Relaxed structures: Bi(0001) on SnO2-ended BaSnO3(001) (cubic perovskite structure)

The metal film is strained to fit the substrate, and the learned potential PET-MAD placed it. DFT then relaxed the substrate's upper half and the film's two nearest planes, with the rest of the film rigid.

The substrate's slab alone (16 Ba, 48 O and 16 Sn atoms), relaxed in r2SCAN+rVV10:
80
Lattice="-8.2366 0 0 -4.1183 -16.4732 0 0 0 29.5083" pbc="T T F"
O -10.296 -14.414 5.5
O -6.177 -14.414 5.5
O -10.296 -10.295 5.5
O -6.177 -10.295 5.5
O -6.177 -6.177 5.5
O -2.059 -6.177 5.5
O -6.177 -2.059 5.5
O -2.059 -2.059 5.5
Ba -8.236 -12.355 5.596
Ba -4.118 -12.355 5.596
Ba -8.236 -8.237 5.596
Ba -4.118 -8.237 5.596
Ba -8.236 -4.119 5.596
Ba -4.118 -4.119 5.596
Ba -4.118 0 5.596
Ba 0 0 5.596
Sn -10.296 -14.414 7.537
O -8.237 -14.414 7.537
Sn -6.178 -14.414 7.537
O -4.118 -14.414 7.537
O -10.296 -12.355 7.537
O -6.178 -12.355 7.537
Sn -10.296 -10.296 7.537
O -8.237 -10.296 7.537
Sn -6.178 -10.296 7.537
O -4.118 -10.296 7.537
O -6.177 -8.237 7.537
O -2.059 -8.237 7.537
O -8.237 -6.178 7.537
Sn -6.177 -6.178 7.537
O -4.118 -6.178 7.537
Sn -2.059 -6.178 7.537
O -6.178 -4.118 7.537
O -2.059 -4.118 7.537
O -8.237 -2.059 7.537
Sn -6.178 -2.059 7.537
O -4.118 -2.059 7.537
Sn -2.059 -2.059 7.537
O -6.178 0 7.537
O -2.059 0 7.537
O -10.296 -14.415 9.612
O -6.178 -14.415 9.612
O -10.296 -10.296 9.612
O -6.178 -10.296 9.612
O -6.178 -6.178 9.612
O -2.06 -6.178 9.612
O -6.178 -2.06 9.612
O -2.06 -2.06 9.612
Ba -8.237 -12.355 9.662
Ba -4.119 -12.355 9.662
Ba -8.237 -8.237 9.662
Ba -4.119 -8.237 9.662
Ba -8.237 -4.119 9.662
Ba -4.119 -4.119 9.662
Ba -4.119 0 9.662
Ba 0 0 9.662
Sn -10.296 -14.415 11.629
Sn -6.178 -14.415 11.629
Sn -10.296 -10.297 11.629
Sn -6.178 -10.297 11.629
Sn -6.178 -6.179 11.629
Sn -2.06 -6.179 11.629
Sn -6.178 -2.06 11.629
Sn -2.06 -2.06 11.629
O -8.237 -14.416 11.652
O -4.119 -14.416 11.652
O -10.296 -12.356 11.652
O -6.178 -12.356 11.652
O -8.237 -10.297 11.652
O -4.119 -10.297 11.652
O -6.178 -8.238 11.652
O -2.06 -8.238 11.652
O -8.237 -6.179 11.652
O -4.119 -6.179 11.652
O -6.178 -4.12 11.652
O -2.06 -4.12 11.652
O -8.237 -2.061 11.652
O -4.119 -2.061 11.652
O -6.178 -0.001 11.652
O -2.06 -0.001 11.652

The strained film alone (42 Bi atoms), relaxed in r2SCAN+rVV10:
42
Lattice="-8.2366 0 0 -4.1183 -16.4732 0 0 0 29.5083" pbc="T T F"
Bi -3.939 -14.16 14.062
Bi -8.058 -11.807 14.062
Bi -3.939 -9.453 14.062
Bi -8.058 -7.1 14.062
Bi -3.939 -4.747 14.062
Bi -8.058 -2.393 14.062
Bi -3.939 -0.04 14.062
Bi -9.433 -14.159 15.585
Bi -5.314 -11.805 15.585
Bi -9.432 -9.452 15.585
Bi -5.314 -7.099 15.585
Bi -1.196 -4.745 15.585
Bi -5.314 -2.392 15.585
Bi -1.196 -0.039 15.585
Bi -6.731 -14.165 17.919
Bi -10.849 -11.812 17.919
Bi -6.731 -9.458 17.919
Bi -2.613 -7.105 17.919
Bi -6.731 -4.752 17.919
Bi -2.613 -2.398 17.919
Bi -6.731 -0.045 17.919
Bi -3.986 -14.165 19.532
Bi -8.104 -11.812 19.532
Bi -3.986 -9.458 19.532
Bi -8.104 -7.105 19.532
Bi -3.986 -4.752 19.532
Bi -8.104 -2.398 19.532
Bi -3.986 -0.045 19.532
Bi -9.477 -14.165 21.93
Bi -5.358 -11.812 21.93
Bi -9.477 -9.458 21.93
Bi -5.358 -7.105 21.93
Bi -1.24 -4.752 21.93
Bi -5.358 -2.398 21.93
Bi -1.24 -0.045 21.93
Bi -6.731 -14.165 23.543
Bi -10.849 -11.812 23.543
Bi -6.731 -9.458 23.543
Bi -2.613 -7.105 23.543
Bi -6.731 -4.752 23.543
Bi -2.613 -2.398 23.543
Bi -6.731 -0.045 23.543
